Relaxed structures: Ag2CdSiS4

In Ag2CdSiS4, every Cd atom was replaced by Mg or Ca. Each began in the structure of Ag2CdSiS4, and the atoms and the lattice relaxed within its symmetry.

Ag2MgSiS4 (Pmn21), relaxed in r2SCAN (VASP):
{"group": "Pmn2_1", "cell": {"a": 7.546, "b": 7.01, "c": 6.524}, "sites": [["Ag", "4b", 0.2383, 0.8249, 0.9998], ["Mg", "2a", 0, 0.6412, 0.5223], ["S", "2a", 0, 0.3328, 0.6911], ["S", "2a", 0, 0.6038, 0.1463], ["S", "4b", 0.2313, 0.1736, 0.1151], ["Si", "2a", 0, 0.3256, 0.0167]]}

Ag2CaSiS4 (Pmn21), relaxed in PBEsol (VASP):
{"group": "Pmn2_1", "cell": {"a": 8.458, "b": 6.638, "c": 6.368}, "sites": [["Ag", "4b", 0.2431, 0.7973, 0.0058], ["Ca", "2a", 0, 0.6763, 0.5461], ["S", "2a", 0, 0.2877, 0.6773], ["S", "2a", 0, 0.6168, 0.1118], ["S", "4b", 0.2073, 0.1623, 0.1237], ["Si", "2a", 0, 0.3084, 0.012]]}

Ag2MgSiS4 (Pmn21), held on the lattice of Ag2CdSiS4, relaxed in r2SCAN (VASP):
{"group": "Pmn2_1", "cell": {"a": 7.647, "b": 7.035, "c": 6.607}, "sites": [["Ag", "4b", 0.2421, 0.8263, 0.9999], ["Mg", "2a", 0, 0.6407, 0.5202], ["S", "2a", 0, 0.3336, 0.6937], ["S", "2a", 0, 0.6072, 0.1442], ["S", "4b", 0.2297, 0.1773, 0.1157], ["Si", "2a", 0, 0.3284, 0.0169]]}

Ag2MgSiS4 (Pmn21), held on the lattice of Ag2CdSiS4, relaxed in PBEsol (VASP):
{"group": "Pmn2_1", "cell": {"a": 7.62, "b": 6.905, "c": 6.541}, "sites": [["Ag", "4b", 0.2427, 0.8219, 0.9987], ["Mg", "2a", 0, 0.6424, 0.5213], ["S", "2a", 0, 0.3268, 0.6899], ["S", "2a", 0, 0.6123, 0.1414], ["S", "4b", 0.2301, 0.1715, 0.1193], ["Si", "2a", 0, 0.3255, 0.0174]]}
